Relaxed structures from a DFT study of CH3C(N)NC(CH2)CH2 adsorbed on Cu(111)

They can include metastable forms and reference structures, such as a clean host or a free molecule. Learned potentials proposed many of the starting structures, and made any amorphous part.

A slab (C5Cu64H7N2), relaxed in rev-vdW-DF2 with the first 32 atoms held:
78
Lattice="10.2041 0 0 -5.102 8.837 0 0 0 25" pbc="T T F"
Cu 1.276 0.736 6
Cu 3.826 0.736 6
Cu 6.378 0.736 6
Cu 8.929 0.736 6
Cu 0 2.946 6
Cu 2.551 2.946 6
Cu 5.102 2.946 6
Cu 7.653 2.946 6
Cu -1.276 5.155 6
Cu 1.275 5.155 6
Cu 3.826 5.155 6
Cu 6.378 5.155 6
Cu -2.551 7.364 6
Cu 0 7.364 6
Cu 2.551 7.364 6
Cu 5.102 7.364 6
Cu 0 0 8.083
Cu 2.551 0 8.083
Cu 5.102 0 8.083
Cu 7.653 0 8.083
Cu -1.276 2.209 8.083
Cu 1.275 2.209 8.083
Cu 3.826 2.209 8.083
Cu 6.378 2.209 8.083
Cu -2.551 4.418 8.083
Cu 0 4.418 8.083
Cu 2.551 4.418 8.083
Cu 5.102 4.418 8.083
Cu -3.827 6.628 8.083
Cu -1.276 6.628 8.083
Cu 1.276 6.628 8.083
Cu 3.826 6.628 8.083
Cu -0.016 1.483 10.146
Cu 2.523 1.496 10.143
Cu 7.628 1.505 10.124
Cu -1.313 3.714 10.128
Cu -0.021 5.902 10.129
Cu -1.31 8.104 10.133
Cu 1.252 8.119 10.134
Cu 3.804 8.112 10.14
Cu 5.076 1.516 10.156
Cu 1.274 3.689 10.16
Cu 6.335 3.703 10.156
Cu 2.547 5.888 10.165
Cu 5.055 5.89 10.171
Cu -2.58 5.951 10.191
Cu -3.84 8.107 10.169
Cu 3.812 3.692 10.256
Cu 3.864 0.731 12.1
Cu 6.382 0.739 12.169
Cu 1.145 0.772 12.215
Cu 8.877 0.758 12.189
Cu -0.087 2.991 12.188
Cu 7.654 2.975 12.193
Cu -1.306 5.195 12.207
Cu 1.215 5.184 12.19
Cu 6.375 5.217 12.175
Cu 0.004 7.359 12.174
Cu 2.511 7.395 12.206
Cu 5.026 7.374 12.178
Cu 2.42 2.955 12.266
Cu 5.2 2.966 12.339
Cu 3.775 5.198 12.368
Cu -2.577 7.365 12.457
N 2.469 0.191 13.513
N 3.035 2.38 14.102
C 3.063 1.029 14.355
C 4.075 3.25 14.393
C 3.744 4.67 14.37
C 5.427 2.817 14.471
H 5.649 1.775 14.697
H 2.732 4.892 14.728
H 6.169 3.535 14.827
H 4.506 5.317 14.819
H -0.607 8.66 15.421
C 3.644 0.487 15.639
H -2.226 8.709 16.129
H 3.968 1.283 16.32

A slab (C5Cu64H7N2), relaxed in rev-vdW-DF2 with the first 32 atoms held:
78
Lattice="10.2041 0 0 -5.102 8.837 0 0 0 25" pbc="T T F"
Cu 1.276 0.736 6
Cu 3.826 0.736 6
Cu 6.378 0.736 6
Cu 8.929 0.736 6
Cu 0 2.946 6
Cu 2.551 2.946 6
Cu 5.102 2.946 6
Cu 7.653 2.946 6
Cu -1.276 5.155 6
Cu 1.275 5.155 6
Cu 3.826 5.155 6
Cu 6.378 5.155 6
Cu -2.551 7.364 6
Cu 0 7.364 6
Cu 2.551 7.364 6
Cu 5.102 7.364 6
Cu 0 0 8.083
Cu 2.551 0 8.083
Cu 5.102 0 8.083
Cu 7.653 0 8.083
Cu -1.276 2.209 8.083
Cu 1.275 2.209 8.083
Cu 3.826 2.209 8.083
Cu 6.378 2.209 8.083
Cu -2.551 4.418 8.083
Cu 0 4.418 8.083
Cu 2.551 4.418 8.083
Cu 5.102 4.418 8.083
Cu -3.827 6.628 8.083
Cu -1.276 6.628 8.083
Cu 1.276 6.628 8.083
Cu 3.826 6.628 8.083
Cu 5.082 1.494 10.122
Cu 7.64 1.485 10.129
Cu 6.36 3.694 10.123
Cu -2.582 5.904 10.14
Cu 2.527 5.904 10.143
Cu 5.075 5.898 10.14
Cu -1.3 8.104 10.131
Cu 3.798 8.117 10.141
Cu 0 1.483 10.197
Cu 2.516 1.508 10.194
Cu -1.268 3.677 10.153
Cu 1.25 3.68 10.206
Cu 3.783 3.693 10.158
Cu -0.036 5.927 10.178
Cu -3.846 8.123 10.154
Cu 1.216 8.099 10.191
Cu 3.893 0.782 12.111
Cu 8.876 0.734 12.196
Cu 6.397 0.78 12.189
Cu 5.107 2.985 12.173
Cu 7.614 2.963 12.193
Cu -1.309 5.131 12.173
Cu 1.238 5.233 12.183
Cu 3.806 5.205 12.204
Cu 6.34 5.155 12.181
Cu -2.606 7.3 12.199
Cu 5.037 7.348 12.184
Cu 2.515 7.388 12.219
Cu 1.211 0.658 12.261
Cu -0.059 2.956 12.348
Cu 2.595 3.061 12.334
Cu -0.006 7.39 12.465
N -1.486 8.168 13.532
N 1.959 0.867 14.132
C 0.325 2.625 14.348
C 3.157 0.243 14.379
C 1.72 2.203 14.392
C 2.768 3.166 14.459
H -0.378 1.861 14.702
H 3.778 2.844 14.71
H 0.139 3.611 14.79
H 2.508 4.169 14.806
H 4.905 0.891 15.461
C 3.905 0.481 15.67
H -1.049 8.347 16.163
H 3.367 1.157 16.345

A slab (C5Cu64H7N2), relaxed in rev-vdW-DF2 with the first 32 atoms held:
78
Lattice="10.2041 0 0 -5.102 8.837 0 0 0 25" pbc="T T F"
Cu 1.276 0.736 6
Cu 3.826 0.736 6
Cu 6.378 0.736 6
Cu 8.929 0.736 6
Cu 0 2.946 6
Cu 2.551 2.946 6
Cu 5.102 2.946 6
Cu 7.653 2.946 6
Cu -1.276 5.155 6
Cu 1.275 5.155 6
Cu 3.826 5.155 6
Cu 6.378 5.155 6
Cu -2.551 7.364 6
Cu 0 7.364 6
Cu 2.551 7.364 6
Cu 5.102 7.364 6
Cu 0 0 8.083
Cu 2.551 0 8.083
Cu 5.102 0 8.083
Cu 7.653 0 8.083
Cu -1.276 2.209 8.083
Cu 1.275 2.209 8.083
Cu 3.826 2.209 8.083
Cu 6.378 2.209 8.083
Cu -2.551 4.418 8.083
Cu 0 4.418 8.083
Cu 2.551 4.418 8.083
Cu 5.102 4.418 8.083
Cu -3.827 6.628 8.083
Cu -1.276 6.628 8.083
Cu 1.276 6.628 8.083
Cu 3.826 6.628 8.083
Cu -0.02 1.489 10.142
Cu 7.624 1.491 10.139
Cu -1.301 3.703 10.135
Cu 2.527 5.898 10.143
Cu -3.845 8.115 10.128
Cu -1.304 8.116 10.129
Cu 1.244 8.115 10.139
Cu 3.806 8.108 10.142
Cu 2.524 1.511 10.175
Cu 5.076 1.507 10.161
Cu 1.269 3.706 10.159
Cu 3.821 3.685 10.18
Cu 6.328 3.712 10.207
Cu -2.605 5.901 10.163
Cu -0.008 5.892 10.167
Cu 5.083 5.901 10.173
Cu 1.24 0.747 12.2
Cu 3.786 0.719 12.195
Cu 6.358 0.721 12.194
Cu 8.908 0.75 12.213
Cu -0.051 2.942 12.179
Cu 7.665 2.947 12.172
Cu -1.326 5.18 12.182
Cu 3.845 5.229 12.178
Cu -2.58 7.399 12.197
Cu -0.054 7.393 12.197
Cu 2.522 7.421 12.178
Cu 5.086 7.425 12.186
Cu 2.519 2.9 12.281
Cu 1.161 5.213 12.301
Cu 5.117 2.866 12.353
Cu 6.356 5.207 12.381
N 2.553 4.488 13.406
C 5.442 2.574 14.402
C 6.15 4.99 14.439
H 6.491 2.276 14.525
C 5.158 3.958 14.675
H 7.181 4.677 14.652
H 4.736 1.853 14.822
C 2.796 4.469 14.752
H 5.906 5.962 14.879
N 3.98 4.279 15.251
H 0.844 3.983 15.479
H 1.223 5.712 15.502
C 1.644 4.711 15.686
H 1.962 4.629 16.731

A slab (C5Cu64H7N2), relaxed in rev-vdW-DF2 with the first 32 atoms held:
78
Lattice="10.2041 0 0 -5.102 8.837 0 0 0 25" pbc="T T F"
Cu 1.276 0.736 6
Cu 3.826 0.736 6
Cu 6.378 0.736 6
Cu 8.929 0.736 6
Cu 0 2.946 6
Cu 2.551 2.946 6
Cu 5.102 2.946 6
Cu 7.653 2.946 6
Cu -1.276 5.155 6
Cu 1.275 5.155 6
Cu 3.826 5.155 6
Cu 6.378 5.155 6
Cu -2.551 7.364 6
Cu 0 7.364 6
Cu 2.551 7.364 6
Cu 5.102 7.364 6
Cu 0 0 8.083
Cu 2.551 0 8.083
Cu 5.102 0 8.083
Cu 7.653 0 8.083
Cu -1.276 2.209 8.083
Cu 1.275 2.209 8.083
Cu 3.826 2.209 8.083
Cu 6.378 2.209 8.083
Cu -2.551 4.418 8.083
Cu 0 4.418 8.083
Cu 2.551 4.418 8.083
Cu 5.102 4.418 8.083
Cu -3.827 6.628 8.083
Cu -1.276 6.628 8.083
Cu 1.276 6.628 8.083
Cu 3.826 6.628 8.083
Cu 5.07 1.489 10.138
Cu 7.631 1.494 10.135
Cu -1.303 3.701 10.129
Cu -0.032 5.899 10.13
Cu 2.526 5.9 10.138
Cu 5.085 5.906 10.134
Cu 1.242 8.113 10.138
Cu 3.804 8.118 10.136
Cu -0.005 1.472 10.163
Cu 2.506 1.477 10.184
Cu 1.274 3.679 10.175
Cu 3.801 3.679 10.159
Cu 6.33 3.691 10.164
Cu -2.575 5.936 10.16
Cu -3.828 8.13 10.219
Cu -1.316 8.111 10.169
Cu 3.803 0.67 12.178
Cu 6.372 0.739 12.174
Cu 8.86 0.756 12.187
Cu -0.062 2.991 12.192
Cu 7.631 2.974 12.193
Cu -1.304 5.164 12.197
Cu 1.235 5.179 12.203
Cu 3.788 5.203 12.181
Cu 6.353 5.183 12.171
Cu -0.006 7.351 12.183
Cu 2.507 7.375 12.209
Cu 5.03 7.353 12.166
Cu 2.471 2.996 12.293
Cu 5.141 3.025 12.299
Cu 1.141 0.772 12.367
Cu -2.565 7.354 12.386
N 3.835 2.151 13.404
C 0.737 0.64 14.415
C -2.62 7.66 14.444
H 5.056 8.715 14.515
H -3.403 6.915 14.644
C 2.078 0.194 14.687
C 3.7 1.973 14.753
H 0.462 1.603 14.852
H -1.658 7.388 14.888
N 2.941 1.054 15.27
H 4.276 3.916 15.441
H 5.571 2.71 15.485
C 4.496 2.861 15.668
H 4.265 2.648 16.717

A slab (C5Cu64H7N2), relaxed in rev-vdW-DF2 with the first 32 atoms held:
78
Lattice="10.2041 0 0 -5.102 8.837 0 0 0 25" pbc="T T F"
Cu 1.276 0.736 6
Cu 3.826 0.736 6
Cu 6.378 0.736 6
Cu 8.929 0.736 6
Cu 0 2.946 6
Cu 2.551 2.946 6
Cu 5.102 2.946 6
Cu 7.653 2.946 6
Cu -1.276 5.155 6
Cu 1.275 5.155 6
Cu 3.826 5.155 6
Cu 6.378 5.155 6
Cu -2.551 7.364 6
Cu 0 7.364 6
Cu 2.551 7.364 6
Cu 5.102 7.364 6
Cu 0 0 8.083
Cu 2.551 0 8.083
Cu 5.102 0 8.083
Cu 7.653 0 8.083
Cu -1.276 2.209 8.083
Cu 1.275 2.209 8.083
Cu 3.826 2.209 8.083
Cu 6.378 2.209 8.083
Cu -2.551 4.418 8.083
Cu 0 4.418 8.083
Cu 2.551 4.418 8.083
Cu 5.102 4.418 8.083
Cu -3.827 6.628 8.083
Cu -1.276 6.628 8.083
Cu 1.276 6.628 8.083
Cu 3.826 6.628 8.083
Cu -0.017 1.487 10.142
Cu 7.623 1.488 10.139
Cu -1.304 3.702 10.139
Cu 1.258 3.699 10.144
Cu -2.579 5.908 10.129
Cu -3.848 8.109 10.128
Cu 1.245 8.112 10.135
Cu 3.802 8.11 10.142
Cu 2.532 1.484 10.173
Cu 5.051 1.5 10.207
Cu 3.821 3.685 10.18
Cu 6.335 3.687 10.161
Cu -0.004 5.898 10.167
Cu 2.527 5.885 10.159
Cu 5.055 5.895 10.174
Cu -1.311 8.143 10.163
Cu 1.214 0.72 12.186
Cu 6.382 0.725 12.172
Cu 8.907 0.748 12.212
Cu -0.064 2.943 12.178
Cu 2.495 2.893 12.179
Cu 7.656 2.97 12.194
Cu -1.327 5.187 12.197
Cu 6.373 5.199 12.195
Cu -2.596 7.371 12.197
Cu -0.047 7.395 12.182
Cu 2.529 7.41 12.179
Cu 5.075 7.389 12.199
Cu 1.168 5.226 12.301
Cu 3.851 5.205 12.28
Cu 3.768 0.729 12.379
Cu 5.178 2.972 12.354
N 2.492 4.383 13.405
C 3.841 1.016 14.438
C 5.592 2.825 14.403
H 6.368 2.059 14.525
H 4.621 0.274 14.653
C 4.248 2.388 14.676
H 5.871 3.793 14.825
C 2.631 4.185 14.752
H 2.874 0.749 14.875
N 3.387 3.254 15.251
H 0.773 4.936 15.501
H 2.086 6.121 15.477
C 1.851 5.066 15.685
H 2.079 4.831 16.731
